Relaxed surfaces of CdZn2S3 (Cc)

Miller indices refer to the conventional cell with roughly a = 6.9 Å, b = 11.9 Å, c = 6.8 Å, beta = 109.1°. A slab's termination, or an adsorbate's site, needn't be the most stable one. Unless it was free, the lattice is the bulk crystal's, which may come from another functional.

A (010) slab (4 Cd, 12 S and 8 Zn atoms), relaxed in r2SCAN+rVV10:
24
Lattice="6.7313 0 0 -2.2061 6.3874 0 0 0 24.2221" pbc="T T F"
S 5.617 0.664 7.069
S 1.294 4.051 7.152
Cd -0.872 3.025 7.672
Zn 1.421 6.223 7.692
Zn 6.672 0.046 9.023
S 2.137 0.897 9.041
Zn 2.216 3.261 9.109
S 4.39 4.115 9.362
S 5.644 0.932 10.959
Cd 3.286 0.049 11.148
S 1.091 3.905 11.096
Zn 5.574 3.246 11.198
Zn 2.208 3.246 13.024
Cd 6.651 0.049 13.074
S 4.456 3.905 13.126
S 2.278 0.932 13.263
S 1.025 4.115 14.86
Zn 5.581 3.261 15.113
Zn 3.306 0.046 15.199
S 5.502 0.897 15.181
Cd 2.494 3.025 16.55
Zn -1.944 6.223 16.53
S 4.659 4.051 17.07
S 2.251 0.664 17.153

A (101) slab (12 Cd, 36 S and 24 Zn atoms), relaxed in r2SCAN+rVV10 with the first 24 atoms held:
72
Lattice="10.9853 0 0 0 11.7579 0 0 0 24.3926" pbc="T T F"
S 4.162 0.958 11.104
S 9.655 4.921 11.104
Zn 5.469 2.883 11.223
Zn 10.961 2.996 11.223
Cd 5.455 6.902 11.202
Zn 10.962 6.854 11.215
S 9.498 8.67 11.231
S 4.005 8.966 11.231
Cd 10.948 10.735 11.202
Zn 5.469 10.783 11.215
S 9.609 1.113 11.332
S 4.117 4.766 11.332
S 1.408 6.837 13.061
S 6.9 10.8 13.061
Cd 2.701 1.023 13.159
Zn 8.208 0.975 13.172
S 6.744 2.791 13.188
S 1.251 3.087 13.188
Zn 2.715 4.904 13.172
Cd 8.193 4.856 13.159
Zn 2.714 8.762 13.18
Zn 8.207 8.875 13.18
S 6.855 6.992 13.289
S 1.362 10.645 13.289
S 9.667 0.959 7.07
S 4.174 4.92 7.07
S 3.991 1.172 7.207
S 9.484 4.707 7.207
S 3.948 8.638 7.243
S 9.441 8.999 7.243
Zn 5.178 6.818 7.738
Cd 10.558 6.861 7.664
Cd 5.066 10.776 7.664
Zn 10.671 10.819 7.738
Zn 10.635 2.857 7.775
Zn 5.143 3.022 7.775
S 6.963 6.837 9.147
S 1.47 10.8 9.147
Zn 2.778 0.997 9.171
Cd 8.266 0.99 9.16
Cd 2.773 4.889 9.16
Zn 8.271 4.882 9.171
Zn 2.763 8.84 9.219
Zn 8.256 8.797 9.219
S 1.314 2.824 9.323
S 6.807 3.055 9.323
S 1.38 6.977 9.372
S 6.873 10.66 9.372
S 9.659 0.963 15.008
S 4.167 4.916 15.008
S 4.036 8.69 15.094
S 9.528 8.947 15.094
Zn 10.97 2.888 15.189
Zn 5.478 2.991 15.189
Zn 5.48 6.845 15.196
Cd 0.034 6.903 15.235
Cd 5.527 10.734 15.235
Zn 10.972 10.792 15.196
S 4.126 1.083 15.257
S 9.619 4.796 15.257
Zn 2.318 0.947 16.618
Zn 7.81 4.932 16.618
Zn 2.36 8.849 16.63
Zn 7.853 8.788 16.63
Cd 7.881 0.991 16.758
Cd 2.388 4.888 16.758
S 6.774 6.866 17.112
S 1.281 10.771 17.112
S 1.168 2.793 17.172
S 6.661 3.086 17.172
S 1.33 7.011 17.397
S 6.822 10.626 17.397

A (33-1) slab (12 Cd, 36 S and 24 Zn atoms), relaxed in r2SCAN+rVV10 with the first 24 atoms held:
72
Lattice="6.7808 0 0 -0.0822 19.088 0 0 0 24.4037" pbc="T T F"
S 5.296 4.064 11.096
S 0.759 7.099 11.133
Zn 0.884 0.049 11.245
Zn 3.122 3.231 11.24
Zn 5.326 6.406 11.21
Cd 0.803 9.612 11.217
S 5.512 13.609 11.243
S 3.059 0.898 11.333
S 3.236 10.282 11.265
Cd 3.124 12.794 11.26
Zn 5.383 15.95 11.266
S 0.768 16.804 11.355
S 4.119 16.804 13.049
S 6.444 0.751 13.085
Zn 4.231 0.058 13.163
Cd 6.489 3.264 13.17
S 2.141 3.934 13.218
Cd 2.029 6.446 13.213
S 4.417 7.261 13.196
Zn 4.288 9.602 13.219
Zn 6.487 12.789 13.198
Zn 1.944 15.971 13.193
S 6.453 10.456 13.308
S 1.881 13.638 13.286
S 3.04 0.639 7.057
S 0.656 16.781 7.096
S 5.606 3.835 7.175
S 1.091 7.256 7.248
S 3.162 10.34 7.317
S 5.337 13.514 7.284
Cd 3.356 2.987 7.69
Cd 5.705 6.217 7.738
Zn 0.98 18.916 7.745
Zn 1.171 9.428 7.825
Zn 3.386 12.522 7.804
Zn 5.586 15.699 7.767
Cd 4.227 0.063 9.204
Zn 6.521 3.26 9.216
Zn 1.964 6.436 9.226
Zn 4.204 9.578 9.234
S 6.392 10.429 9.153
Zn 6.406 12.771 9.195
S 1.849 13.463 9.18
Cd 1.833 15.983 9.17
S 6.62 0.904 9.334
S 4.266 16.636 9.348
S 1.927 4.089 9.401
S 4.154 7.248 9.386
S 3.001 10.463 14.998
S 5.266 13.532 15.026
S 3.274 0.923 15.111
Zn 3.152 3.255 15.227
S 5.321 4.123 15.227
Zn 5.337 6.46 15.238
S 0.756 7.286 15.239
Zn 0.813 9.643 15.246
Zn 3.054 12.814 15.169
Cd 5.292 16.051 15.194
S 0.955 16.703 15.168
Cd 0.877 0.133 15.256
Zn 6.76 3.084 16.643
Zn 2.21 6.169 16.592
Cd 4.486 9.419 16.699
Cd 0.074 12.643 16.713
Zn 2.389 15.8 16.678
Zn 4.5 19.041 16.694
S 1.993 3.983 17.088
S 4.201 7.028 17.166
S 2.272 13.616 17.199
S 6.493 0.959 17.326
S 6.708 10.267 17.287
S 4.243 16.896 17.325

A (010) slab (6 Cd, 18 S and 12 Zn atoms), relaxed in r2SCAN+rVV10 with the first 16 atoms held:
36
Lattice="6.7313 0 0 -2.2061 6.3874 0 0 0 30.101" pbc="T T F"
Zn -1.09 3.196 11.136
S 1.147 3.866 11.153
Cd 6.725 0 13.134
Zn 2.275 3.196 13.086
S 4.513 3.866 13.069
S 2.346 0.884 13.224
S 1.094 4.061 14.903
Zn -1.086 3.203 14.994
Zn 3.382 0.009 15.107
S 5.562 0.867 15.199
S 4.608 4.078 16.877
Zn 0.013 0.002 17.015
S 2.25 0.672 17.032
Cd 2.256 3.194 16.967
S 5.616 0.672 18.948
Zn 3.379 0.002 18.965
S 5.68 0.621 7.071
S 1.35 4.012 7.179
Cd -0.824 2.987 7.648
Zn 1.48 6.191 7.688
Zn 0.003 0.009 9.032
S 2.196 0.864 9.036
Zn 2.255 3.229 9.151
S 4.443 4.072 9.337
S 5.729 0.88 10.978
Cd 3.37 0.004 11.117
Cd -1.098 3.198 18.984
S 1.261 4.073 19.123
S 2.181 0.879 20.764
Zn -0.007 0.036 20.95
Zn 2.265 3.202 21.069
S 4.458 4.058 21.065
Zn -0.782 2.997 22.413
Cd 1.438 6.181 22.453
S 5.819 0.818 22.922
S 1.211 3.815 23.03

A (101) slab (18 Cd, 54 S and 36 Zn atoms), relaxed in r2SCAN+rVV10 with the first 36 atoms held:
108
Lattice="10.9853 0 0 0 11.7579 0 0 0 30.2634" pbc="T T F"
S 1.408 6.837 13.061
S 6.9 10.8 13.061
Cd 2.701 1.023 13.159
Zn 8.208 0.975 13.172
S 6.744 2.791 13.188
S 1.251 3.087 13.188
Zn 2.715 4.904 13.172
Cd 8.193 4.856 13.159
Zn 2.714 8.762 13.18
Zn 8.207 8.875 13.18
S 6.855 6.992 13.289
S 1.362 10.645 13.289
S 9.638 0.958 15.018
S 4.146 4.921 15.018
Zn 10.945 2.883 15.137
Zn 5.452 2.996 15.137
Zn 5.453 6.854 15.129
Cd 10.932 6.902 15.116
S 3.989 8.67 15.145
S 9.482 8.966 15.145
Cd 5.439 10.735 15.116
Zn 10.946 10.783 15.129
S 4.1 1.113 15.246
S 9.593 4.766 15.246
S 6.884 6.837 16.975
S 1.391 10.8 16.975
Zn 2.699 0.975 17.086
Cd 8.177 1.023 17.073
S 1.235 2.791 17.102
S 6.727 3.087 17.102
Cd 2.685 4.856 17.073
Zn 8.191 4.904 17.086
Zn 8.191 8.762 17.094
Zn 2.698 8.875 17.094
S 1.346 6.992 17.203
S 6.839 10.645 17.203
S 9.646 0.957 7.06
S 4.153 4.922 7.06
S 3.963 1.176 7.192
S 9.456 4.703 7.192
S 3.921 8.64 7.241
S 9.414 8.997 7.241
Zn 5.148 6.82 7.739
Cd 10.527 6.856 7.672
Cd 5.034 10.781 7.672
Zn 10.641 10.816 7.739
Zn 10.604 2.856 7.781
Zn 5.111 3.023 7.781
Zn 2.734 1.006 9.143
Cd 8.221 0.992 9.13
Cd 2.728 4.887 9.13
Zn 8.226 4.873 9.143
S 6.937 6.839 9.143
S 1.445 10.798 9.143
Zn 2.735 8.836 9.215
Zn 8.228 8.801 9.215
S 1.274 2.826 9.338
S 6.767 3.053 9.338
S 1.35 6.978 9.376
S 6.843 10.659 9.376
S 4.127 0.956 11.069
S 9.62 4.923 11.069
Zn 10.946 6.848 11.239
Cd 5.456 6.889 11.217
S 9.487 8.681 11.223
S 3.994 8.956 11.223
Cd 10.948 10.748 11.217
Zn 5.453 10.789 11.239
S 9.578 1.113 11.298
Zn 5.439 2.876 11.268
Zn 10.931 3.003 11.268
S 4.086 4.766 11.298
S 4.097 0.961 18.968
Zn 5.408 2.892 19.009
Zn 10.9 2.987 19.009
S 9.589 4.918 18.968
Zn 10.916 6.846 19.025
Cd 5.425 6.894 19.02
Cd 10.917 10.743 19.02
Zn 5.423 10.791 19.025
S 9.455 8.673 19.066
S 3.962 8.964 19.066
S 9.548 1.105 19.18
S 4.055 4.774 19.18
S 6.722 2.81 20.948
S 1.229 3.069 20.948
S 1.372 6.843 20.876
S 6.864 10.794 20.876
Cd 2.715 1.032 21.14
Zn 8.164 0.97 21.083
Cd 8.208 4.847 21.14
Zn 2.671 4.909 21.083
S 6.825 6.964 21.135
Zn 2.684 8.765 21.063
Zn 8.176 8.872 21.063
S 1.332 10.673 21.135
Zn 10.548 2.911 22.494
Zn 5.056 2.968 22.494
Zn 5.01 6.825 22.489
Zn 10.503 10.812 22.489
Cd 10.578 6.87 22.625
Cd 5.085 10.767 22.625
S 9.471 0.99 22.99
S 3.978 4.889 22.99
S 3.866 8.672 23.044
S 9.359 8.965 23.044
S 4.037 1.133 23.283
S 9.529 4.746 23.283

A (33-1) slab (18 Cd, 54 S and 36 Zn atoms), relaxed in r2SCAN+rVV10 with the first 36 atoms held:
108
Lattice="6.7808 0 0 -0.0822 19.088 0 0 0 30.2624" pbc="T T F"
S 4.119 16.804 13.049
S 6.444 0.751 13.085
Zn 4.231 0.058 13.163
Cd 6.489 3.264 13.17
S 2.141 3.934 13.218
Cd 2.029 6.446 13.213
S 4.417 7.261 13.196
Zn 4.288 9.602 13.219
Zn 6.487 12.789 13.198
Zn 1.944 15.971 13.193
S 6.453 10.456 13.308
S 1.881 13.638 13.286
S 3.024 10.456 15.002
S 5.267 13.491 15.038
S 3.322 0.913 15.149
Zn 0.849 9.622 15.146
Zn 3.054 12.798 15.116
Cd 5.311 16.004 15.123
Cd 0.934 0.098 15.166
Zn 3.193 3.254 15.172
Zn 5.392 6.441 15.151
S 0.786 7.29 15.239
S 0.964 16.674 15.171
S 5.358 4.108 15.261
S 1.929 4.108 16.955
S 4.172 7.143 16.991
Zn 4.297 0.093 17.103
Zn 6.535 3.274 17.099
Zn 1.959 6.45 17.068
Cd 4.216 9.656 17.076
S 6.649 10.326 17.124
Cd 6.538 12.838 17.119
S 2.144 13.653 17.102
Zn 2.015 15.994 17.124
S 6.472 0.942 17.192
S 4.181 16.848 17.214
S 3.049 0.628 7.043
S 0.668 16.768 7.091
S 5.622 3.82 7.165
S 1.119 7.243 7.241
S 3.202 10.322 7.305
S 5.372 13.493 7.278
Cd 3.377 2.97 7.695
Cd 5.739 6.198 7.747
Zn 0.998 18.9 7.748
Zn 1.214 9.412 7.833
Zn 3.424 12.5 7.812
Zn 5.611 15.674 7.776
Cd 1.86 15.957 9.149
Cd 4.25 0.037 9.175
Zn 6.539 3.24 9.202
Zn 1.997 6.422 9.213
Zn 4.255 9.556 9.211
S 6.442 10.402 9.174
Zn 6.451 12.741 9.177
S 1.89 13.44 9.189
S 6.635 0.889 9.335
S 1.94 4.077 9.396
S 4.185 7.229 9.391
S 4.287 16.615 9.352
S 5.305 4.052 11.075
S 0.784 7.081 11.118
Zn 3.118 3.225 11.248
Zn 5.343 6.393 11.24
S 3.28 10.271 11.234
S 5.545 13.598 11.216
Zn 0.887 0.041 11.265
S 3.071 0.882 11.298
Cd 0.845 9.596 11.269
Cd 3.151 12.791 11.296
Zn 5.39 15.943 11.293
S 0.782 16.789 11.327
S 0.776 16.825 18.934
Zn 0.881 0.08 18.985
S 3.101 0.769 18.976
Cd 3.147 3.286 18.983
Cd 5.45 6.496 19.045
Zn 3.139 12.824 19.032
Zn 5.366 16.012 19.033
S 5.571 3.977 19.088
S 1.066 7.296 19.087
Zn 0.93 9.64 19.059
S 3.109 10.484 19.202
S 5.321 13.671 19.163
S 6.439 10.492 20.861
S 1.927 13.559 20.882
S 6.716 0.95 20.952
Zn 6.499 12.841 21.042
S 4.393 16.732 21.027
Cd 4.327 0.159 21.149
Zn 6.595 3.282 21.087
S 1.985 4.143 21.063
Zn 1.999 6.476 21.116
S 4.197 7.311 21.101
Zn 4.259 9.664 21.13
Cd 1.956 16.074 21.081
Zn 5.654 6.19 22.447
Zn 3.418 3.115 22.49
Cd 1.154 9.434 22.545
Zn 5.827 15.828 22.535
Zn 1.155 19.078 22.544
Cd 3.517 12.663 22.563
S 5.433 4.005 22.947
S 0.859 7.05 23.037
S 5.709 13.647 23.066
S 3.14 0.997 23.197
S 3.364 10.294 23.163
S 0.889 16.937 23.192

A (13-3) slab (12 Cd, 36 S and 24 Zn atoms), relaxed in r2SCAN+rVV10 with the first 24 atoms held:
72
Lattice="11.7179 0 0 -3.9179 11.0779 0 0 0 24.385" pbc="T T F"
S 4.465 10.293 11.084
Zn 2.498 3.441 11.19
Zn 6.43 3.49 11.217
Cd 10.359 3.526 11.219
S 4.451 4.694 11.221
S 8.266 4.934 11.195
S 0.714 4.964 11.232
Cd -1.408 9.004 11.176
Zn 2.513 9.022 11.212
Zn 6.454 9.059 11.246
S -3.436 10.504 11.216
S 0.672 10.422 11.353
S 2.538 1.991 13.032
Cd 8.382 0.701 13.124
Zn 8.37 6.216 13.137
S 2.421 7.709 13.142
Zn 0.586 0.719 13.159
Zn 4.527 0.757 13.193
S 6.355 2.201 13.163
Zn 0.585 6.265 13.164
Cd 4.513 6.301 13.166
S -1.395 7.47 13.168
S 6.586 7.74 13.179
S 10.462 2.119 13.301
S 4.473 4.71 7.094
S 0.517 10.326 7.115
S 0.713 5.03 7.245
S 8.208 5.031 7.225
S 4.269 10.533 7.187
S -3.171 10.531 7.253
Cd 10.317 3.86 7.674
Cd 6.401 9.437 7.692
Zn 2.526 3.814 7.768
Zn 6.411 3.806 7.794
Zn -1.366 9.286 7.766
Zn 2.434 9.371 7.77
Cd 4.455 6.182 9.139
Zn 8.352 0.63 9.174
Zn 0.557 0.672 9.205
Cd 4.469 0.692 9.178
S 10.304 1.917 9.233
Zn 0.604 6.229 9.219
Zn 8.335 6.219 9.203
S -1.393 7.48 9.152
S 2.389 2.128 9.283
S 6.552 2.129 9.325
S 2.425 7.693 9.301
S 6.505 7.632 9.4
S 8.403 4.74 14.975
S 0.531 4.925 15.069
Zn 2.524 8.982 15.134
S 4.487 10.228 15.109
S -3.405 10.446 15.08
S 0.71 10.479 15.088
Cd 2.551 3.399 15.19
Zn 6.454 3.46 15.173
Zn 10.389 3.503 15.201
S 4.598 4.878 15.249
Zn 6.459 9 15.176
Cd -1.333 8.989 15.252
Zn 0.609 1.072 16.588
Zn 4.518 1.081 16.62
Zn 0.623 6.602 16.601
Zn 4.496 6.699 16.603
Cd 8.449 1.07 16.684
Cd 8.421 6.535 16.698
S 6.356 2.264 17.148
S 2.533 7.702 17.058
S 10.522 2.293 17.166
S 6.37 7.81 17.153
S 2.556 1.967 17.266
S -1.21 7.635 17.376
